Relaxed structures: I4/mmm In(110) on F-43m GaN(110)

4 cells of In(110) on 3 of GaN(110), with [1-10] along [001]; the film is strained by +1.0% and −3.9% in the plane and +3.2% along its normal. The learned potential PET-MAD placed the film on the substrate, for up to three pairs of terminations. DFT then relaxed up to 6 Å on each side of the interface, with the rest of the substrate held and the rest of the film rigid, and the same atoms of each slab alone.

The interface (Ga36In20N36), relaxed in r2SCAN+rVV10:
92
Lattice="0 4.4965 0 -9.5386 0 0 0 0 43.2" pbc="T T F"
N -9.536 3.362 6.864
N -6.356 3.362 6.864
N -3.177 3.362 6.864
Ga -7.947 2.466 7.093
Ga -4.767 2.466 7.093
Ga -1.588 2.466 7.093
Ga -9.537 0.015 8.422
Ga -6.357 0.015 8.422
Ga -3.177 0.015 8.422
N -7.947 1.116 8.462
N -4.768 1.116 8.462
N -1.588 1.116 8.462
N -6.358 3.382 10.047
N -3.179 3.382 10.047
N 0.001 3.382 10.047
Ga -7.948 2.258 10.074
Ga -4.768 2.258 10.074
Ga -1.589 2.258 10.074
Ga -6.359 0 11.64
Ga -3.179 0 11.64
Ga 0 0 11.64
N -7.949 1.124 11.64
N -4.769 1.124 11.64
N -1.59 1.124 11.64
Ga -7.949 2.248 13.23
Ga -4.769 2.248 13.23
Ga -1.59 2.248 13.23
N -6.359 3.372 13.23
N -3.179 3.372 13.23
N 0 3.372 13.23
Ga -6.359 0 14.82
Ga -3.179 0 14.82
Ga 0 0 14.82
N -7.949 1.124 14.82
N -4.769 1.124 14.82
N -1.59 1.124 14.82
Ga -7.949 2.248 16.409
Ga -4.769 2.248 16.409
Ga -1.59 2.248 16.409
N -6.359 3.372 16.409
N -3.179 3.372 16.409
N 0 3.372 16.409
Ga -6.359 0 17.999
Ga -3.179 0 17.999
Ga 0 0 17.999
N -7.949 1.124 17.999
N -4.769 1.124 17.999
N -1.59 1.124 17.999
Ga -7.949 2.245 19.586
Ga -4.771 2.249 19.578
Ga -1.589 2.249 19.581
N -9.537 3.369 19.587
N -6.362 3.37 19.591
N -3.18 3.368 19.58
Ga -3.179 0.002 21.16
N -7.949 1.119 21.176
N -4.774 1.117 21.156
N -1.588 1.117 21.162
Ga -6.362 4.494 21.179
Ga 0 4.494 21.172
Ga -4.761 2.246 22.734
N -3.175 3.361 22.733
Ga -7.957 2.238 22.768
Ga -1.595 2.233 22.752
N -6.364 3.36 22.784
N -0.004 3.359 22.76
N -4.749 1.104 24.292
N -1.6 1.111 24.344
Ga -6.35 0.032 24.357
N -7.97 1.099 24.359
Ga -3.176 4.467 24.351
Ga -0.029 4.491 24.355
In -4.59 2.465 26.034
In -1.586 2.597 26.049
In -8.022 2.489 26.123
In -6.213 0.097 27.466
In -3.062 1.046 28.394
In -8.533 1.351 28.991
In -1.142 3.465 29.068
In -5.2 2.768 29.551
In -5.017 0.371 31.661
In -0.248 0.371 31.661
In -7.402 2.619 31.661
In -2.632 2.619 31.661
In -7.403 0.365 34.03
In -2.633 0.365 34.03
In -5.018 2.613 34.03
In -0.249 2.613 34.03
In -5.019 0.367 36.422
In -0.249 0.367 36.422
In -7.403 2.615 36.422
In -2.634 2.615 36.422

The strained slab of I4/mmm In(110) alone (In20), relaxed in r2SCAN+rVV10:
20
Lattice="0 4.4965 0 -9.5386 0 0 0 0 23.04" pbc="T T F"
In -5.114 0.408 6.761
In -0.345 0.408 6.761
In -7.499 2.656 6.761
In -2.73 2.656 6.761
In -7.498 0.407 9.183
In -2.729 0.407 9.183
In -5.114 2.655 9.183
In -0.344 2.655 9.183
In -5.112 0.407 11.52
In -0.342 0.407 11.52
In -7.496 2.655 11.52
In -2.727 2.655 11.52
In -7.497 0.401 13.888
In -2.728 0.401 13.888
In -5.112 2.649 13.888
In -0.343 2.649 13.888
In -5.113 0.403 16.28
In -0.344 0.403 16.28
In -7.498 2.652 16.28
In -2.728 2.652 16.28
